Relaxed structures: Fd-3m Si(110) on Pbcn BiVO4(010)

4 cells of Si(110) on 3 of BiVO4(010), with [001] along [001]; the film is strained by −2.1% and −3.2% in the plane and +1.8% along its normal. The learned potential PET-MAD placed the film on the substrate, for up to three pairs of terminations. DFT then relaxed up to 6 Å on each side of the interface, with the rest of the substrate held and the rest of the film rigid, and the same atoms of each slab alone.

The interface (Bi24H8O96Si96V24), relaxed in r2SCAN+rVV10:
248
Lattice="0 5.2567 0 -15.0413 0 0 0 0 60.48" pbc="T T F"
O -11.775 0.197 6.741
O -6.762 0.197 6.741
O -1.748 0.197 6.741
O -13.301 2.43 6.748
O -8.287 2.43 6.748
O -3.273 2.43 6.748
V -12.535 1.311 7.697
V -7.521 1.311 7.697
V -2.508 1.311 7.697
Bi -10.027 3.939 7.716
Bi -5.013 3.939 7.716
Bi 0.001 3.939 7.716
O -13.811 0.415 8.615
O -8.797 0.415 8.615
O -3.784 0.415 8.615
O -11.254 2.207 8.61
O -6.24 2.207 8.61
O -1.226 2.207 8.61
O -13.842 3.08 9.461
O -8.829 3.08 9.461
O -3.815 3.08 9.461
O -11.226 4.799 9.458
O -6.212 4.799 9.458
O -1.198 4.799 9.458
V -12.535 3.944 10.298
V -7.521 3.944 10.298
V -2.508 3.944 10.298
Bi -10.028 1.316 10.408
Bi -5.014 1.316 10.408
Bi 0 1.316 10.408
O -11.82 2.84 11.331
O -6.806 2.84 11.331
O -1.792 2.84 11.331
O -13.249 5.048 11.332
O -8.235 5.048 11.332
O -3.222 5.048 11.332
O -10.765 0.214 12.687
O -5.751 0.214 12.687
O -0.737 0.214 12.687
O -14.304 2.415 12.687
O -9.29 2.415 12.687
O -4.276 2.415 12.687
Bi -12.534 3.942 13.582
Bi -7.521 3.942 13.582
Bi -2.507 3.942 13.582
V -10.027 1.314 13.735
V -5.014 1.314 13.735
V 0 1.314 13.735
O -13.762 0.438 14.591
O -8.749 0.438 14.591
O -3.735 0.438 14.591
O -11.306 2.19 14.591
O -6.293 2.19 14.591
O -1.279 2.19 14.591
O -13.762 3.066 15.4
O -8.749 3.066 15.4
O -3.735 3.066 15.4
O -11.306 4.819 15.4
O -6.293 4.819 15.4
O -1.279 4.819 15.4
V -10.027 3.942 16.256
V -5.014 3.942 16.256
V 0 3.942 16.256
Bi -12.534 1.314 16.408
Bi -7.521 1.314 16.408
Bi -2.507 1.314 16.408
O -10.765 2.842 17.303
O -5.751 2.842 17.303
O -0.737 2.842 17.303
O -14.304 5.043 17.303
O -9.29 5.043 17.303
O -4.276 5.043 17.303
O -11.797 0.214 18.65
O -6.783 0.214 18.65
O -1.77 0.214 18.65
O -13.272 2.415 18.65
O -8.258 2.415 18.65
O -3.244 2.415 18.65
Bi -10.027 3.942 19.545
Bi -5.014 3.942 19.545
Bi 0 3.942 19.545
V -12.534 1.314 19.697
V -7.521 1.314 19.697
V -2.507 1.314 19.697
O -13.813 0.438 20.553
O -8.799 0.438 20.553
O -3.786 0.438 20.553
O -11.256 2.19 20.553
O -6.242 2.19 20.553
O -1.228 2.19 20.553
O -13.813 3.066 21.362
O -8.799 3.066 21.362
O -3.786 3.066 21.362
O -11.256 4.819 21.362
O -6.242 4.819 21.362
O -1.228 4.819 21.362
V -12.534 3.942 22.218
V -7.521 3.942 22.218
V -2.507 3.942 22.218
Bi -10.027 1.314 22.371
Bi -5.014 1.314 22.371
Bi 0 1.314 22.371
O -11.797 2.842 23.266
O -6.783 2.842 23.266
O -1.77 2.842 23.266
O -13.272 5.043 23.266
O -8.258 5.043 23.266
O -3.244 5.043 23.266
O -4.374 2.501 24.403
O -10.709 0.113 24.647
O -5.617 0.131 24.605
O -14.211 2.402 24.679
O -0.924 0.428 24.778
O -9.185 2.254 24.79
V -4.993 1.394 25.517
Bi -12.57 3.941 25.471
Bi -2.621 4.174 25.468
Bi -7.528 3.7 25.625
V -10.088 1.206 25.765
V -0.064 1.479 25.778
O -3.579 0.707 26.31
O -6.419 2.009 26.333
O -11.505 2.14 26.372
O -14.022 0.425 26.731
O -1.072 2.544 26.711
O -9.058 0.351 26.89
O -4.065 3.3 27.03
O -11.466 4.889 27.296
O -9.07 3.089 27.433
O -13.688 3.162 27.398
O -1.498 4.946 27.596
O -6.627 4.279 27.718
V -0.038 4.054 28.079
V -9.968 4.335 28.073
Bi -12.57 1.437 28.214
V -5.043 3.993 28.207
Bi -2.557 1.335 28.592
O -4.483 0.224 28.718
Bi -7.392 1.447 29.237
O -11.153 3.176 29.316
O -14.22 5.231 29.336
O -9.427 0.263 29.549
O -0.58 2.858 29.453
O -4.782 2.89 29.653
Si -11.657 3.703 30.82
Si -13.781 4.726 30.898
Si -0.667 3.487 31.027
Si -2.455 4.98 30.973
Si -4.457 3.758 31.082
Si -9.709 4.867 31.104
Si -7.982 3.336 31.199
Si -6.391 5.036 31.217
Si -13.685 0.895 32.827
Si -11.817 2.305 32.802
Si -0.588 2.178 32.948
Si -2.497 0.889 32.988
Si -9.918 0.967 32.999
Si -4.344 2.31 32.961
Si -6.216 0.961 33.172
Si -8.065 2.288 33.221
Si -11.861 3.51 34.869
Si -0.544 3.539 34.891
Si -13.707 4.914 34.869
Si -10.025 4.914 34.938
Si -2.439 4.886 34.948
Si -4.298 3.53 34.951
Si -8.108 3.646 35.047
Si -6.163 4.87 35.022
Si -13.723 0.926 36.897
Si -9.963 0.926 36.897
Si -6.203 0.926 36.897
Si -2.442 0.926 36.897
Si -11.844 2.272 36.897
Si -8.083 2.272 36.897
Si -4.323 2.272 36.897
Si -0.563 2.272 36.897
Si -11.843 3.554 38.853
Si -8.083 3.554 38.853
Si -4.322 3.554 38.853
Si -0.562 3.554 38.853
Si -13.724 4.9 38.853
Si -9.963 4.9 38.853
Si -6.203 4.9 38.853
Si -2.443 4.9 38.853
Si -13.723 0.926 40.808
Si -9.963 0.926 40.808
Si -6.203 0.926 40.808
Si -2.442 0.926 40.808
Si -11.844 2.272 40.809
Si -8.083 2.272 40.809
Si -4.323 2.272 40.809
Si -0.563 2.272 40.809
Si -11.843 3.554 42.764
Si -8.083 3.554 42.764
Si -4.322 3.554 42.764
Si -0.562 3.554 42.764
Si -13.724 4.9 42.764
Si -9.963 4.9 42.764
Si -6.203 4.9 42.764
Si -2.443 4.9 42.764
Si -13.723 0.926 44.719
Si -9.963 0.926 44.719
Si -6.203 0.926 44.719
Si -2.442 0.926 44.719
Si -11.844 2.272 44.72
Si -8.083 2.272 44.72
Si -4.323 2.272 44.72
Si -0.563 2.272 44.72
Si -11.843 3.554 46.675
Si -8.083 3.554 46.675
Si -4.322 3.554 46.675
Si -0.562 3.554 46.675
Si -13.724 4.9 46.675
Si -9.963 4.9 46.675
Si -6.203 4.9 46.675
Si -2.443 4.9 46.675
Si -13.721 0.931 48.623
Si -9.961 0.931 48.623
Si -6.201 0.931 48.623
Si -2.44 0.931 48.623
Si -11.841 2.271 48.623
Si -8.08 2.271 48.623
Si -4.32 2.271 48.623
Si -0.56 2.271 48.623
Si -11.838 3.555 50.571
Si -8.078 3.555 50.571
Si -4.318 3.555 50.571
Si -0.557 3.555 50.571
Si -13.718 4.907 50.572
Si -9.957 4.907 50.572
Si -6.197 4.907 50.572
Si -2.437 4.907 50.572
Si -13.718 0.934 52.525
Si -9.957 0.934 52.525
Si -6.197 0.934 52.525
Si -2.437 0.934 52.525
Si -11.837 2.276 52.524
Si -8.077 2.276 52.524
Si -4.316 2.276 52.524
Si -0.556 2.276 52.524
H -13.713 0.009 53.698
H -9.953 0.009 53.698
H -6.192 0.009 53.698
H -2.432 0.009 53.698
H -11.838 3.2 53.698
H -8.077 3.2 53.698
H -4.317 3.2 53.698
H -0.556 3.2 53.698

The strained slab of Fd-3m Si(110) alone (H8Si96), relaxed in r2SCAN+rVV10:
104
Lattice="0 5.2567 0 -15.0413 0 0 0 0 36" pbc="T T F"
Si -13.751 5.17 6.51
Si -9.991 5.169 6.511
Si -6.231 5.169 6.511
Si -2.47 5.168 6.511
Si -11.871 4.04 7.279
Si -8.111 4.04 7.279
Si -4.35 4.04 7.279
Si -0.589 4.04 7.279
Si -13.748 0.916 8.681
Si -9.988 0.916 8.682
Si -6.228 0.916 8.682
Si -2.467 0.916 8.682
Si -11.868 2.287 8.787
Si -8.108 2.287 8.787
Si -4.347 2.287 8.787
Si -0.587 2.287 8.787
Si -11.868 3.584 10.742
Si -8.107 3.584 10.742
Si -4.347 3.583 10.742
Si -0.586 3.584 10.742
Si -13.748 4.942 10.698
Si -9.987 4.942 10.698
Si -6.227 4.941 10.698
Si -2.467 4.942 10.698
Si -13.747 0.945 12.684
Si -9.987 0.945 12.684
Si -6.226 0.945 12.684
Si -2.466 0.945 12.684
Si -11.867 2.291 12.684
Si -8.107 2.291 12.684
Si -4.347 2.291 12.684
Si -0.586 2.291 12.684
Si -11.867 3.573 14.639
Si -8.107 3.573 14.639
Si -4.346 3.573 14.639
Si -0.586 3.573 14.639
Si -13.747 4.919 14.64
Si -9.987 4.919 14.64
Si -6.227 4.919 14.64
Si -2.466 4.919 14.64
Si -13.747 0.945 16.595
Si -9.987 0.945 16.595
Si -6.226 0.945 16.595
Si -2.466 0.945 16.595
Si -11.867 2.291 16.595
Si -8.107 2.291 16.595
Si -4.347 2.291 16.595
Si -0.586 2.291 16.595
Si -11.867 3.573 18.551
Si -8.107 3.573 18.551
Si -4.346 3.573 18.551
Si -0.586 3.573 18.551
Si -13.747 4.919 18.551
Si -9.987 4.919 18.551
Si -6.227 4.919 18.551
Si -2.466 4.919 18.551
Si -13.747 0.945 20.506
Si -9.987 0.945 20.506
Si -6.226 0.945 20.506
Si -2.466 0.945 20.506
Si -11.867 2.291 20.506
Si -8.107 2.291 20.506
Si -4.347 2.291 20.506
Si -0.586 2.291 20.506
Si -11.867 3.573 22.462
Si -8.107 3.573 22.462
Si -4.346 3.573 22.462
Si -0.586 3.573 22.462
Si -13.747 4.919 22.462
Si -9.987 4.919 22.462
Si -6.227 4.919 22.462
Si -2.466 4.919 22.462
Si -13.745 0.95 24.409
Si -9.985 0.95 24.409
Si -6.224 0.95 24.409
Si -2.464 0.95 24.409
Si -11.864 2.29 24.409
Si -8.104 2.29 24.409
Si -4.344 2.29 24.409
Si -0.583 2.29 24.409
Si -11.862 3.574 26.358
Si -8.102 3.574 26.358
Si -4.341 3.574 26.358
Si -0.581 3.574 26.358
Si -13.741 4.926 26.359
Si -9.981 4.926 26.359
Si -6.221 4.926 26.359
Si -2.46 4.926 26.359
Si -13.742 0.953 28.311
Si -9.981 0.953 28.311
Si -6.221 0.953 28.311
Si -2.461 0.953 28.311
Si -11.861 2.296 28.31
Si -8.1 2.296 28.31
Si -4.34 2.296 28.31
Si -0.58 2.296 28.31
H -13.737 0.029 29.484
H -9.976 0.029 29.484
H -6.216 0.029 29.484
H -2.456 0.029 29.484
H -11.861 3.219 29.484
H -8.101 3.219 29.484
H -4.34 3.219 29.484
H -0.58 3.219 29.484
